Relaxed structures: K2CuGaH6

In K2CuGaH6 at 3 GPa, every H atom was replaced by F, Cl or Br. Each began in the structure of K2CuGaH6, and the atoms and the lattice relaxed at 3 GPa within its symmetry.

K2CuGaF6 (Fm-3m), at 3 GPa, relaxed in PBEsol (Quantum ESPRESSO) (doubtful):
{"group": "Fm-3m", "cell": {"a": 8.063}, "sites": [["Cu", "4b", 0, 0, 0.5], ["F", "24e", 0, 0, 0.2361], ["Ga", "4a", 0, 0, 0], ["K", "8c", 0.25, 0.25, 0.25]]}

K2CuGaCl6 (Fm-3m), at 3 GPa, relaxed in PBEsol (Quantum ESPRESSO):
{"group": "Fm-3m", "cell": {"a": 9.48}, "sites": [["Cl", "24e", 0, 0, 0.2486], ["Cu", "4b", 0, 0, 0.5], ["Ga", "4a", 0, 0, 0], ["K", "8c", 0.25, 0.25, 0.25]]}

K2CuGaBr6 (Fm-3m), at 3 GPa, relaxed in PBEsol (Quantum ESPRESSO):
{"group": "Fm-3m", "cell": {"a": 10.05}, "sites": [["Br", "24e", 0, 0, 0.251], ["Cu", "4b", 0, 0, 0.5], ["Ga", "4a", 0, 0, 0], ["K", "8c", 0.25, 0.25, 0.25]]}
